Relaxed structures: amorphous SiO2/HfO2 with an oxide layer of 75% Ce and 25% La

Each slab has the added oxide between SiO2 below and HfO2 above. Learned potentials melted, quenched and relaxed it. DFT then relaxed only its middle, for up to 12 steps.

A slab (Ce6Hf24La2O111Si24), relaxed in r2SCAN:
167
Lattice="10.5 0 0 0 10.5 0 0 0 29" pbc="T T F"
O 3.003 5.303 5.185
O 2.218 7.992 5.219
O 0.328 6.162 5.418
O 0.389 10.054 5.455
O 3.007 0.001 5.748
O 3.948 2.685 5.739
Si 1.937 6.441 5.723
O 8.006 0.011 5.876
O 9.13 8.247 5.944
Si 4.059 4.326 6.031
O 5.602 4.932 5.965
Si 1.809 9.397 5.981
O 8.254 5.712 6.183
Si 9.46 9.825 6.239
Si 9.542 6.713 6.296
Si 3.913 1.186 6.458
O 5.473 0.71 6.614
Si 6.841 5.403 6.963
Si 6.946 0.243 7.12
O 2.064 6.485 7.348
O 3.537 4.511 7.512
O 1.465 8.93 7.543
O 1.563 3.303 7.689
O 9.767 10.467 7.729
O 6.519 6.773 7.786
O 10.076 6.903 7.823
O 3.166 1.264 7.903
O 7.048 4.171 8.018
O 6.835 9.361 7.99
O 7.665 1.368 8.071
Si 1.074 7.456 8.184
Si 3.151 2.997 8.369
Si 9.141 1.09 8.745
Si 6.793 7.977 8.845
O 10.055 2.446 8.981
O 4.708 3.081 9.124
Si 0.86 3.373 9.103
Si 6.147 3.781 9.353
O 5.294 8.101 9.521
O 0.454 4.764 9.846
O 1.448 7.606 9.762
O 2.243 2.842 9.911
O 5.554 0.256 10.046
O 7.844 7.862 10.023
O 8.906 0.508 10.27
O 6.209 5.092 10.337
O 6.765 2.631 10.417
Si 4.944 9.316 10.493
O 3.336 9.443 10.634
Si 1.861 8.743 10.832
O 0.648 9.864 10.78
Si 5.899 1.422 11.115
O 8.76 4.594 11.325
Si 10.38 4.779 11.374
Si 9.672 10.149 11.397
Si 7.395 8.158 11.569
O 5.954 8.962 11.799
Si 6.313 5.408 11.925
O 0.224 3.287 12.027
O 8.725 8.979 12.017
O 4.565 1.55 12.057
O 4.758 5.709 12.315
O 0.323 6.014 12.291
O 7.204 6.742 12.299
O 6.922 1.06 12.362
La 2.168 2.008 12.387
O 1.916 8.333 12.373
Ce 8.449 2.871 12.524
O 9.962 0.579 12.728
O 6.739 4.24 12.97
O 2.802 4.006 13.278
Si 3.875 5.174 13.53
Hf 5.437 0.704 13.93
Ce 1.018 7.267 13.934
O 3.148 6.488 14.147
Si 10.265 0.012 14.29
O 1.339 0.265 14.461
O 3.593 1.545 14.512
O 8.805 3.554 14.516
O 9.912 8.959 14.497
O 4.634 4.486 14.825
O 6.991 10.125 14.827
O 6.225 2.121 14.998
O 1.124 2.919 15.096
O 9.413 1.063 15.197
O 4.491 9.732 15.154
O 6.035 6.731 15.294
O 0.623 5.767 15.407
Hf 2.979 3.321 15.545
Ce 6.812 4.507 15.537
O 2.276 8.508 15.727
O 8.559 5.814 15.804
La 7.934 8.157 15.789
Hf 2.835 0.036 15.864
Ce 4.142 7.459 15.914
Hf 9.953 2.904 16.053
Hf 7.489 0.979 16.224
Si 10.012 5.771 16.557
O 7.847 2.902 16.882
O 2.955 4.737 16.934
O 2.95 1.902 16.994
O 8.636 10.047 17.21
O 9.934 7.165 17.351
O 10.202 4.429 17.474
O 6.535 8.213 17.725
O 6.27 0.823 17.783
O 10.148 1.739 17.82
O 6.381 5.113 17.809
O 3.461 7.04 17.986
O 3.006 10.175 17.956
Hf 3.069 5.046 18.845
Hf 9.76 10.345 18.84
Hf 3.108 1.69 19.036
O 4.353 3.319 18.976
Ce 6.623 2.959 19.071
Hf 6.385 6.711 19.083
O 0.646 8.901 19.135
Hf 6.579 9.856 19.131
O 1.781 3.485 19.275
Hf 10.401 2.9 19.419
Hf 9.975 7.259 19.351
Ce 2.957 8.563 19.372
O 8.507 8.809 19.485
O 8.469 3.523 19.606
O 1.311 6.182 19.702
O 5.111 8.578 19.683
O 4.778 0.743 19.828
O 8.166 0.792 19.782
O 1.096 1.009 19.771
O 4.737 5.83 19.845
O 8.246 6.19 19.754
O 3.024 2.11 21.428
O 6.521 2.11 21.424
O 10.022 2.112 21.425
O 3.024 7.357 21.411
O 6.528 7.361 21.41
O 10.031 7.358 21.409
O 3.028 4.828 21.611
O 6.526 4.831 21.603
O 10.026 4.83 21.608
O 3.026 10.082 21.615
O 6.524 10.084 21.619
O 10.027 10.084 21.613
Hf 1.276 0.699 21.907
Hf 4.775 0.7 21.911
Hf 8.276 0.7 21.908
Hf 1.278 5.945 21.891
Hf 4.776 5.947 21.89
Hf 8.276 5.948 21.889
Hf 3.026 3.363 23.009
Hf 6.525 3.366 23.004
Hf 10.024 3.364 23.007
Hf 3.026 8.606 22.999
Hf 6.526 8.608 23
Hf 10.028 8.607 22.996
O 1.271 2.065 23.381
O 4.777 2.068 23.384
O 8.274 2.07 23.38
O 1.276 4.508 23.425
O 4.777 4.512 23.425
O 8.273 4.514 23.423
O 1.276 7.309 23.367
O 4.779 7.314 23.362
O 8.279 7.315 23.362
O 1.276 9.752 23.428
O 4.772 9.755 23.434
O 8.279 9.756 23.429

A slab (Ce6Hf24La2O111Si24), relaxed in r2SCAN:
167
Lattice="10.5 0 0 0 10.5 0 0 0 29" pbc="T T F"
O 0.218 3.483 5.047
O 7.656 1.917 5.12
O 2.867 2.865 5.085
O 5.545 3.432 5.051
O 0.972 0.906 5.183
O 0.403 8.743 5.24
O 8.999 10.304 5.24
O 10.279 6.094 5.357
O 8.203 4.44 5.456
Si 1.363 2.436 5.574
Si 7.058 3.302 5.668
Si 9.795 4.607 5.807
O 2.228 7.192 5.77
Si 0.024 10.211 5.761
Si 4.264 2.882 5.931
Si 7.805 0.562 5.985
Si 0.621 7.326 5.98
O 6.435 10.212 5.981
O 4.045 9.175 6.23
O 4.459 1.349 6.46
Si 3.308 7.849 6.779
Si 5.028 10.358 6.763
O 4.31 6.599 7.069
O 1.403 2.57 7.195
O 6.815 3.069 7.239
O 4.238 3.925 7.188
O 10.083 4.404 7.419
O 0.079 10.281 7.399
O 8.265 0.832 7.53
O 2.075 5.135 7.6
O 0.199 7.421 7.565
Si 3.682 5.298 7.822
Si 1.043 3.939 7.995
O 2.537 8.238 8.167
O 5.268 10.115 8.342
Si 9.358 0.05 8.451
Si 7.139 3.228 8.834
O 8.45 9.205 8.775
Si 1.109 7.668 8.877
O 6.402 4.638 9.125
O 4.171 5.646 9.374
O 9.846 0.988 9.631
O 6.285 1.935 9.589
O 8.521 3.403 9.6
O 1.035 3.594 9.55
Si 5.656 0.406 9.709
O 6.509 7.295 9.669
O 0.866 6.399 9.84
O 0.495 8.912 9.804
Si 5.719 5.843 9.93
Si 7.519 8.562 9.942
O 6.631 9.847 10.491
O 4.334 0.73 10.634
Ce 10.125 4.64 10.749
O 8.69 8.042 10.971
O 1.652 0.965 11.097
Si 0.001 1.056 11.091
Si 10.168 8.701 11.202
O 5.862 5.473 11.507
Si 3.064 0.314 11.581
O 2.935 9.202 11.618
O 9.934 10.201 11.842
O 10.155 2.363 11.937
La 5.555 3.065 12.169
O 8.81 5.515 12.183
O 0.598 7.918 12.261
O 1.164 4.623 12.469
O 2.92 6.697 12.493
Si 2.186 8.133 12.606
O 3.32 1.074 13.006
O 3.613 4.045 12.951
Si 2.535 5.242 13.07
Ce 7.229 6.264 13.223
O 7.55 8.397 13.341
O 6.152 1.037 13.387
La 1.373 2.499 13.621
O 7.174 3.713 13.75
O 2.272 8.748 14.075
O 5.367 6.69 14.212
Hf 7.444 10.124 14.194
O 2.099 5.368 14.695
O 0.525 0.718 14.877
Ce 4.507 1.092 15.022
Si 7.181 2.982 15.221
O 5.807 9.627 15.234
O 7.859 1.455 15.455
O 2.88 2.679 15.563
O 5.594 2.86 15.591
Ce 1.119 9.529 15.724
O 8.682 9.534 15.714
Hf 5.245 7.791 15.762
Si 1.821 6.386 15.909
O 0.477 7.272 15.895
O 3.206 7.272 16.149
O 3.266 10.344 16.218
O 7.976 3.919 16.281
O 7.034 7.117 16.331
Hf 8.662 0.342 17.27
Ce 3.186 3.489 17.443
O 1.845 5.619 17.392
Ce 8.724 7.458 17.488
O 9.942 1.937 17.745
O 10.153 9.374 17.717
O 4.636 1.726 17.825
O 2.065 1.586 17.872
O 4.552 5.523 17.851
O 4.775 8.629 17.859
O 9.592 5.354 17.951
O 2.159 8.877 18.025
Hf 8.654 3.497 18.099
Hf 3.366 0.083 18.274
O 7.452 1.658 18.286
Hf 3.264 7.128 18.3
O 7.538 9.444 18.302
O 7.058 6.951 19.118
O 1.761 3.737 19.203
O 7.045 3.894 19.243
Hf 0.73 1.827 19.397
Hf 5.849 2.056 19.381
Hf 0.573 5.398 19.351
Hf 5.776 5.406 19.427
Hf 6.07 8.719 19.397
Hf 0.68 8.996 19.468
O 1.849 6.979 19.678
O 9.854 7.318 19.736
O 2.01 0.132 19.838
O 4.945 0.101 19.794
O 9.925 0.193 19.915
O 4.595 3.632 19.853
O 9.84 3.595 19.887
O 4.59 7.161 19.935
O 0.541 1.906 21.531
O 5.79 1.905 21.529
O 0.543 5.406 21.532
O 5.793 5.407 21.531
O 0.542 8.905 21.53
O 5.793 8.905 21.532
O 3.264 1.903 21.725
O 8.514 1.903 21.724
O 3.263 5.402 21.726
O 8.515 5.402 21.726
O 3.264 8.901 21.726
O 8.514 8.902 21.726
Hf 4.377 0.152 22.014
Hf 9.628 0.153 22.013
Hf 4.378 3.652 22.014
Hf 9.629 3.652 22.014
Hf 4.379 7.152 22.015
Hf 9.628 7.153 22.015
Hf 1.792 1.901 23.114
Hf 7.041 1.901 23.114
Hf 1.792 5.401 23.117
Hf 7.043 5.401 23.116
Hf 1.792 8.899 23.116
Hf 7.042 8.9 23.115
O 0.496 0.155 23.488
O 2.938 0.151 23.537
O 5.745 0.156 23.487
O 8.188 0.15 23.537
O 0.496 3.655 23.488
O 2.938 3.651 23.54
O 5.747 3.655 23.486
O 8.188 3.651 23.539
O 2.937 7.149 23.539
O 0.495 7.156 23.491
O 5.745 7.155 23.49
O 8.187 7.15 23.538

A slab (Ce6Hf24La2O111Si24), relaxed in r2SCAN:
167
Lattice="10.5 0 0 0 10.5 0 0 0 29" pbc="T T F"
O 1.528 5.65 5.003
O 10.086 7.745 5.102
O 4.692 8.739 5.144
O 2.357 2.89 5.204
O 7.409 8.107 5.191
O 2.846 0.21 5.252
O 0.362 1.265 5.278
O 3.949 4.829 5.628
O 2.122 8.178 5.623
Si 0.961 7.053 5.684
O 8.904 10.155 5.672
Si 1.901 1.433 5.766
Si 2.369 4.428 5.758
Si 8.849 8.543 5.823
O 8.444 2.309 5.904
O 6.804 4.389 5.916
Si 3.306 9.261 5.85
Si 5.981 8.136 5.954
Si 9.491 1.085 6.124
Si 5.364 5.053 6.397
O 5.612 6.641 6.437
Si 8.04 3.655 6.727
O 9.398 4.539 6.979
O 1.598 4.3 7.213
O 0.579 6.617 7.201
O 6.166 9.104 7.262
O 1.927 1.31 7.399
O 8.875 8.168 7.397
O 3.611 9.394 7.45
O 9.86 1.13 7.711
Si 0.256 5.11 7.717
O 5.057 4.369 7.828
O 7.438 3.297 8.204
Si 4.966 9.235 8.341
Si 0.757 1.27 8.515
Si 5.966 3.598 8.881
Si 8.853 8.145 9.002
O 5.161 2.245 9.155
O 0.335 5.073 9.337
O 4.921 7.892 9.281
O 0.715 2.603 9.354
O 7.902 6.903 9.472
O 5.168 10.317 9.47
O 1.011 0.076 9.582
O 8.287 9.539 9.645
O 10.32 7.852 9.675
Si 1.141 3.912 10.154
O 2.779 4.03 10.189
O 5.631 4.455 10.241
Si 5.546 1.149 10.255
O 7.158 1.278 10.452
Si 8.149 0.077 10.889
Si 4.12 4.682 10.869
O 3.833 6.266 10.924
Si 4.86 7.521 10.859
Si 7.794 6.59 11.083
Si 0.645 0.093 11.167
O 9.615 0.626 11.323
Si 10.442 7.707 11.304
O 8.124 5.11 11.546
O 6.272 7.009 11.523
O 4.716 1.248 11.636
O 0.672 3.654 11.67
O 8.88 7.628 11.779
O 0.728 9.076 11.77
O 4.349 8.688 11.861
O 1.744 0.9 12.042
O 0.723 6.526 12.065
O 7.387 9.929 12.159
O 4.217 4.027 12.345
Ce 3.665 10.404 12.971
Ce 2.389 2.971 13.078
Ce 9.568 4.454 13.236
O 8.116 3.222 13.567
La 6.224 4.696 13.695
O 4.018 6.504 13.838
Si 7.252 9.821 13.759
O 1.803 4.649 13.892
Ce 1.89 6.943 13.956
O 8.199 5.792 14.144
O 7.119 8.277 14.236
O 5.7 10.275 14.223
O 3.16 8.893 14.406
O 8.443 0.044 14.537
Hf 5.104 7.938 14.649
O 0.164 8.417 14.623
O 3.305 1.597 14.67
O 0.622 1.534 14.883
O 5.718 3.191 15.325
Hf 10.292 10.209 15.312
O 0.041 5.643 15.351
O 5.992 6.396 15.629
La 8.672 7.1 15.817
Ce 5.475 1.463 16.103
Hf 1.875 1.839 16.425
O 2.132 6.687 16.381
O 1.64 3.849 16.629
Si 1.086 5.378 16.58
O 4.642 8.343 16.553
O 1.64 10.136 16.553
O 9.448 9.614 17.021
Hf 2.708 8.579 17.291
O 3.667 1.626 17.434
Hf 5.453 6.622 17.559
O 6.819 1.316 17.731
O 4.464 4.941 17.698
O 7.467 6.356 17.835
O 0.466 1.457 17.97
O 0.271 5.671 17.959
O 3.721 7.279 18.734
O 3.647 9.821 18.681
Hf 10.315 9.986 18.738
O 1.231 8.441 18.759
O 6.166 8.245 19.113
O 8.711 3.077 19.433
O 9.296 8.237 19.44
Hf 3.712 1.354 19.483
O 2.563 3.101 19.505
Hf 3.981 4.622 19.526
Hf 7.076 1.912 19.571
O 5.288 2.933 19.628
Hf 0.442 6.76 19.613
Ce 0.247 2.768 19.66
Hf 7.716 7.038 19.665
O 9.173 0.542 20.036
Hf 4.48 8.604 19.964
O 5.635 5.777 20.133
O 5.515 0.339 20.19
O 1.969 0.576 20.191
O 2.095 5.673 20.171
O 9.223 5.752 20.196
O 0.369 1.806 21.773
O 3.87 1.805 21.775
O 7.372 1.807 21.774
O 0.372 7.054 21.772
O 3.871 7.055 21.77
O 7.37 7.057 21.772
O 0.375 4.529 21.968
O 3.873 4.528 21.969
O 7.373 4.53 21.968
O 0.377 9.78 21.97
O 3.873 9.778 21.97
O 7.373 9.78 21.969
Hf 2.126 0.393 22.26
Hf 5.623 0.394 22.259
Hf 9.125 0.393 22.257
Hf 2.123 5.643 22.256
Hf 5.623 5.644 22.256
Hf 9.124 5.643 22.255
Hf 0.373 3.057 23.357
Hf 3.873 3.058 23.359
Hf 7.373 3.058 23.357
Hf 0.374 8.307 23.356
Hf 3.873 8.306 23.357
Hf 7.372 8.307 23.356
O 2.121 1.765 23.729
O 5.623 1.765 23.729
O 9.123 1.761 23.729
O 2.125 7.014 23.726
O 5.621 7.014 23.726
O 9.122 7.011 23.727
O 2.123 4.206 23.786
O 5.624 4.205 23.783
O 9.123 4.203 23.78
O 2.124 9.455 23.788
O 5.623 9.455 23.785
O 9.124 9.451 23.78

A slab (Ce6Hf24La2O111Si24), relaxed in r2SCAN:
167
Lattice="10.5 0 0 0 10.5 0 0 0 30" pbc="T T F"
O 2.196 9.582 5.493
O 3.457 1.497 5.632
O 4.907 9.695 5.651
O 2.229 6.995 5.778
O 3.56 4.339 5.875
O 10.252 8.343 6.008
Si 3.481 10.419 6.063
Si 1.383 8.343 6.212
O 7.583 8.795 6.263
Si 2.72 5.62 6.542
Si 3.714 2.834 6.562
Si 6.082 9.27 6.728
O 9.355 0.16 6.848
O 10.402 2.577 6.773
O 1.267 4.969 6.862
Si 9.071 9.065 6.919
O 5.261 2.635 7.082
O 6.335 0.138 7.543
Si 0.986 3.529 7.537
Si 9.438 1.567 7.629
O 5.471 8.047 7.592
O 2.467 2.821 7.659
O 3.37 10.364 7.704
O 7.912 2.169 7.782
O 3.667 6.087 7.788
O 1.453 8.596 7.818
Si 6.341 1.71 7.898
O 9.073 8.654 8.508
Si 4.519 7.212 8.601
Si 2.511 9.425 8.722
O 0.241 3.894 8.91
O 10.253 1.353 9.023
O 9.43 6.233 9.248
O 3.45 8.221 9.312
O 6.005 1.909 9.485
O 5.481 6.429 9.601
Si 9.31 7.733 9.83
O 1.798 10.364 9.838
Si 10.002 4.869 9.949
Si 0.475 0.695 10.287
O 8.672 4.145 10.489
O 0.305 7.939 10.468
Ce 6.958 5.463 10.749
O 8.13 7.523 10.943
Si 6.246 1.614 11.066
O 0.525 5.409 11.123
O 9.922 10.242 11.064
O 5.236 0.367 11.449
O 7.71 0.995 11.38
O 0.824 1.908 11.354
Si 0.98 6.93 11.536
O 2.596 7.01 11.478
O 6.08 3.013 11.887
Si 8.809 0.143 12.185
O 4.971 5.849 12.277
Si 3.821 6.946 12.55
O 4.486 8.481 12.688
O 7.568 5.401 12.762
Si 4.723 10.097 12.771
Si 0.268 2.171 12.852
O 0.444 7.351 13.029
O 8.316 9.382 13.025
O 3.295 0.333 13.111
O 9.612 1.126 13.225
O 10.205 3.683 13.208
O 3.757 3.12 13.663
Ce 8.135 7.357 13.734
O 1.5 2.06 13.909
Ce 5.89 4.173 13.871
O 3.012 6.516 13.919
Si 3.093 1.673 13.99
O 5.752 10.494 13.972
Si 9.296 3.989 14.54
O 7.982 3.106 14.735
Ce 2.079 4.564 14.783
O 6.146 5.973 14.843
O 8.966 5.53 14.894
Hf 1.131 7.893 14.889
O 6.904 8.467 15.25
O 9.623 7.816 15.445
Si 6.284 9.967 15.428
O 3.517 1.355 15.509
O 2.946 8.259 15.722
O 10.36 3.78 15.765
O 1.035 6.091 15.765
O 0.893 9.729 15.784
O 3.792 4.804 15.923
O 7.404 0.436 16.107
O 5.825 2.932 16.129
Ce 4.864 7.189 16.159
O 5.05 9.637 16.407
O 1.922 3.016 16.699
Hf 7.68 2.429 16.759
Ce 2.838 10.137 16.846
Hf 9.622 5.942 16.884
O 9.705 1.795 17.023
Hf 4.016 2.982 16.954
La 9.36 9.56 17.012
Si 0.369 2.95 17.294
O 8.082 4.269 17.675
O 8.222 7.102 17.801
O 0.271 7.365 17.855
O 5.132 6.696 18.038
O 0.145 4.47 18.066
O 3.943 1.332 18.176
O 3.429 8.863 18.382
O 4.228 3.855 18.738
O 7.416 1.999 18.789
O 0.818 2.295 18.896
O 7.784 9.562 19.006
O 0.623 9.776 18.956
Hf 7.583 7.571 19.587
Hf 7.602 3.955 19.675
Hf 0.805 7.777 19.659
O 1.691 5.928 19.837
O 6.819 5.747 19.922
Hf 4.178 2.196 19.993
Hf 0.812 4.171 20.01
La 4.289 5.915 20.009
Hf 4.122 9.558 20.089
Hf 7.529 0.547 20.207
Hf 0.766 0.747 20.215
O 5.491 0.571 20.317
O 2.792 0.613 20.442
O 9.399 3.709 20.532
O 9.435 7.767 20.485
O 5.733 8.231 20.515
O 5.937 3.157 20.639
O 9.387 0.917 20.739
O 2.463 3.221 20.673
O 2.564 8.287 20.665
O 0.674 4.494 22.24
O 4.173 4.492 22.241
O 7.675 4.494 22.24
O 0.673 9.742 22.222
O 4.17 9.741 22.222
O 7.672 9.742 22.224
O 0.675 1.971 22.431
O 4.178 1.968 22.43
O 7.677 1.97 22.432
O 0.674 7.215 22.423
O 4.175 7.216 22.425
O 7.674 7.215 22.424
Hf 2.427 3.085 22.727
Hf 5.926 3.084 22.727
Hf 9.425 3.086 22.726
Hf 2.424 8.333 22.707
Hf 5.925 8.332 22.706
Hf 9.425 8.331 22.707
Hf 0.675 0.496 23.81
Hf 4.176 0.494 23.81
Hf 7.676 0.496 23.811
Hf 0.674 5.752 23.82
Hf 4.174 5.753 23.82
Hf 7.674 5.752 23.821
O 2.426 1.646 24.246
O 5.928 1.645 24.249
O 9.426 1.645 24.248
O 2.422 4.46 24.195
O 5.924 4.461 24.195
O 9.423 4.46 24.196
O 2.423 6.902 24.24
O 5.924 6.902 24.242
O 9.424 6.901 24.242
O 2.426 9.707 24.175
O 5.923 9.707 24.173
O 9.428 9.705 24.175

A slab (Ce6Hf24La2O111Si24), relaxed in r2SCAN:
167
Lattice="10.5 0 0 0 10.5 0 0 0 30" pbc="T T F"
O 2.8 1.732 5.49
O 3.78 4.45 5.583
O 2.109 9.531 5.723
O 5.702 6.305 5.838
O 2.849 6.98 5.915
Si 4.111 5.93 6.234
Si 3.501 2.99 6.272
O 8.087 7.658 6.309
Si 2.239 0.499 6.421
O 0.204 7.961 6.621
Si 1.842 8.138 6.564
O 8.111 5.045 6.711
Si 7.133 6.383 6.71
O 0.777 1.049 6.848
O 4.866 2.257 6.762
O 9.102 10.183 6.826
O 8.94 2.442 7.135
Si 9.228 8.556 7.078
Si 9.775 1.052 7.435
O 2.535 3.349 7.537
O 3.264 0.193 7.702
Si 8.142 3.76 7.736
O 4.159 5.885 7.858
O 6.579 3.515 8.014
O 2.259 8.384 8.133
Si 5.511 2.351 8.237
O 6.653 6.576 8.253
O 4.837 8.443 8.267
Si 3.508 9.333 8.596
Si 5.133 6.892 8.701
O 8.918 8.432 8.668
O 6.283 1.079 8.882
O 9.939 0.973 9.055
Si 2.794 3.078 9.106
O 8.663 4.085 9.247
O 4.367 2.756 9.306
O 1.934 1.903 9.784
O 2.362 4.448 9.852
O 3.467 9.699 10.135
O 5.079 6.787 10.296
La 9.853 7.266 10.35
Si 9.751 0.258 10.505
Si 6.746 1.014 10.464
O 8.109 0.19 10.751
O 7.088 2.561 10.805
Si 7.96 3.903 10.758
O 10.477 9.365 10.811
O 7.635 7.544 11.146
O 6.822 5.033 11.155
O 5.443 0.491 11.327
Si 6.369 6.603 11.262
Si 1.557 1.83 11.364
O 0.039 1.306 11.525
Si 2.305 4.756 11.464
Si 3.944 10.373 11.514
O 1.46 6.104 11.683
O 9.108 3.986 11.905
O 2.696 0.807 11.999
O 3.823 4.785 12.02
O 1.697 3.288 12.085
O 3.967 9.121 12.569
O 5.787 7.018 12.754
O 9.762 7.492 12.798
Ce 5.245 4.006 13.398
La 1.342 7.895 13.447
O 6.619 2.491 13.513
Si 4.744 8.049 13.526
Si 9.157 4.097 13.571
Ce 8.004 8.275 13.586
O 7.896 10.331 13.726
O 4.026 2.216 13.914
O 0.119 4.778 14.019
O 7.921 5.061 13.986
O 3.587 7.108 14.114
O 9.206 2.681 14.396
O 5.62 8.796 14.629
Hf 7.567 1.392 14.819
O 0.397 9.512 14.849
O 3.181 4.538 14.942
Ce 2.489 2.587 15.064
O 5.577 5.181 15.228
O 8.01 7.46 15.498
Si 0.324 5.228 15.58
O 1.07 6.66 15.636
Hf 3.908 6.171 15.941
Hf 7.415 5.651 15.977
Si 0.085 10.405 16.134
O 9.088 0.605 16.234
O 6.241 0.931 16.347
O 0.979 1.283 16.25
O 7.41 3.311 16.317
O 9.392 5.056 16.285
O 1.082 4.034 16.482
O 3.282 8.225 16.493
O 3.965 2.128 16.888
O 5.607 6.926 16.937
Ce 5.319 9.262 16.909
Ce 9.593 2.681 17.052
Hf 1.619 7.761 17.529
O 0.385 9.484 17.494
Hf 6.08 2.608 17.608
O 2.795 5.907 17.637
O 7.586 5.66 18.064
O 6.834 9.443 18.229
O 5.08 4.348 18.291
O 3.52 0.011 18.413
Si 3.522 1.627 18.365
O 0.33 6.341 18.4
Hf 1.497 4.675 18.594
O 7.727 2.422 18.809
O 10.16 3.816 18.81
O 2.47 2.755 18.922
Hf 5.737 6.258 18.941
O 10.301 1.289 19.025
O 4.549 7.865 19.181
Hf 8.976 6.365 19.315
O 4.807 2.023 19.364
O 1.849 8.409 19.368
O 9.36 8.352 19.642
Hf 0.242 9.88 19.7
O 7.16 7.224 20.005
Hf 4.034 3.768 20.216
Hf 7.366 9.208 20.151
Hf 3.632 9.318 20.154
Ce 9.151 2.59 20.392
O 2.347 4.893 20.387
O 8.891 0.083 20.683
O 9.001 5.013 20.703
O 5.338 5.172 20.67
O 5.519 10.058 20.667
O 1.954 10.486 20.702
O 0.25 3.777 22.31
O 3.751 3.776 22.307
O 7.25 3.775 22.309
O 0.249 9.027 22.307
O 3.751 9.025 22.308
O 7.25 9.026 22.308
O 0.25 1.054 22.504
O 3.751 1.052 22.503
O 7.251 1.053 22.505
O 0.252 6.305 22.501
O 3.751 6.303 22.505
O 7.252 6.302 22.505
Hf 2 5.191 22.792
Hf 5.501 5.19 22.792
Hf 9.001 5.19 22.792
Hf 2 10.441 22.789
Hf 5.501 10.44 22.792
Hf 8.999 10.441 22.792
Hf 0.251 2.526 23.893
Hf 3.751 2.526 23.891
Hf 7.251 2.527 23.893
Hf 0.251 7.775 23.89
Hf 3.751 7.776 23.892
Hf 7.252 7.775 23.892
O 2 1.38 24.315
O 5.5 1.38 24.316
O 9.001 1.382 24.317
O 2.004 3.821 24.265
O 5.497 3.821 24.265
O 8.997 3.822 24.267
O 2 6.63 24.317
O 5.502 6.63 24.317
O 9.003 6.63 24.317
O 1.999 9.071 24.263
O 5.5 9.07 24.265
O 8.999 9.071 24.265
